Relaxed structures from a DFT study of the etch step *NH2 + *NH → *N + NH3(g) (NH3 forming from NH2 and a neighbouring NH; once the site has reacted with 3 HCl) on bare β-Si3N4(0001)

They can include metastable forms and reference structures, such as a clean host or a free molecule. Learned potentials proposed many of the starting structures, and made any amorphous part.

A slab (Cl3H18N59Si45), relaxed in r2SCAN+rVV10 with the first 60 atoms held:
125
Lattice="13.1581 0 0 -6.5791 11.3953 0 0 0 22.5" pbc="T T F"
H 10.907 0.976 6
H 6.859 1.361 6
H 1.971 1.461 6
H 4.328 4.775 6
H 0.28 5.159 6
H 8.55 5.26 6
H -2.251 8.573 6
H 6.859 8.958 6
H 1.971 9.058 6
H 4.546 1.866 6.36
H -0.657 2.727 6.36
H 9.269 3.005 6.359
H -2.033 5.664 6.36
H 5.922 6.525 6.36
H 2.689 6.803 6.359
H 4.546 9.463 6.36
H -0.657 10.323 6.36
H -3.89 10.602 6.359
N 8.772 0 7.197
Si 10.487 0.212 7.197
Si 7.731 1.379 7.197
Si 1.52 2.207 7.197
N -0.203 2.392 7.197
N 4.609 2.426 7.197
N 8.752 2.779 7.197
N 2.193 3.798 7.197
Si 3.908 4.011 7.197
Si 1.152 5.177 7.197
Si 8.099 6.006 7.197
N -1.97 6.225 7.197
N 6.376 6.191 7.197
N 2.173 6.577 7.197
N -4.386 7.597 7.197
Si -2.672 7.809 7.197
Si 7.731 8.975 7.197
Si 1.52 9.804 7.197
N -0.203 9.989 7.197
N 4.609 10.023 7.197
N -4.406 10.375 7.197
N 4.386 0 8.649
N 10.985 1.02 8.649
N 1.97 1.372 8.649
N 6.783 1.406 8.649
Si 5.059 1.591 8.649
Si -1.152 2.42 8.649
Si 9.251 3.586 8.649
N -2.193 3.799 8.649
N 4.406 4.818 8.649
N 0.203 5.205 8.649
N 8.549 5.171 8.649
Si -1.52 5.389 8.649
Si 5.427 6.218 8.649
Si 2.672 7.384 8.649
N 4.386 7.597 8.649
N -2.173 8.617 8.649
N 1.97 8.969 8.649
N 6.782 9.003 8.649
Si 5.059 9.188 8.649
Si -1.152 10.017 8.649
Si -3.908 11.183 8.649
Si 10.536 0.208 10.126
Si 7.759 1.387 10.074
Si 1.496 2.223 10.067
N -0.213 2.39 10.087
N 4.654 2.406 10.118
N 8.732 2.813 10.107
N 2.205 3.803 10.128
Si 3.932 3.988 10.079
Si 1.153 5.191 10.075
Si 8.071 6.014 10.073
N -1.935 6.215 10.098
N 6.351 6.172 10.102
N 2.154 6.596 10.082
N -4.402 7.623 10.138
Si -2.667 7.754 10.089
Si 7.72 9.019 10.096
Si 1.549 9.793 10.142
N -0.206 9.989 10.11
N 4.638 10.01 10.1
N -4.409 10.424 10.129
N 2.224 11.392 10.145
Si -1.378 10.026 11.334
N 6.813 1.26 11.542
N 2.039 1.451 11.533
N 4.374 4.812 11.542
N 0.216 5.135 11.528
N 8.607 5.253 11.527
N -2.216 8.612 11.55
N 11.047 1.027 11.583
Si 5.119 1.624 11.647
Si -1.143 2.477 11.603
Si 9.239 3.625 11.629
N 10.948 3.815 11.562
Si -1.532 5.401 11.649
Si 5.433 6.204 11.633
Si 2.651 7.326 11.598
N 4.37 7.569 11.569
N 1.952 8.956 11.606
N 6.759 8.996 11.582
Si 5.009 9.151 11.587
N 4.377 0.021 11.671
Si -3.975 11.222 11.666
Si 7.989 1.439 12.769
Si 1.387 2.367 12.803
Si 3.908 3.795 12.814
Si 1.345 5.196 12.795
Si 7.97 6.204 12.78
Si -5.209 9.055 12.82
N 4.228 9.978 12.883
N -0.179 2.567 12.972
N 8.707 2.85 13.005
N -1.934 6.236 13.007
N 6.38 6.222 13.014
N 2.271 6.48 12.985
Si 2.488 9.759 13.044
Si 10.596 0.289 13.068
N 4.683 2.412 13.051
Si -2.554 7.728 13.074
N -4.492 10.471 13.051
N 8.831 0.068 13.205
N -4.354 7.635 13.245
N 2.246 3.779 13.283
Cl -1.813 9.004 14.498
Cl 11.296 0.978 14.822
Cl 1.834 8.923 14.76
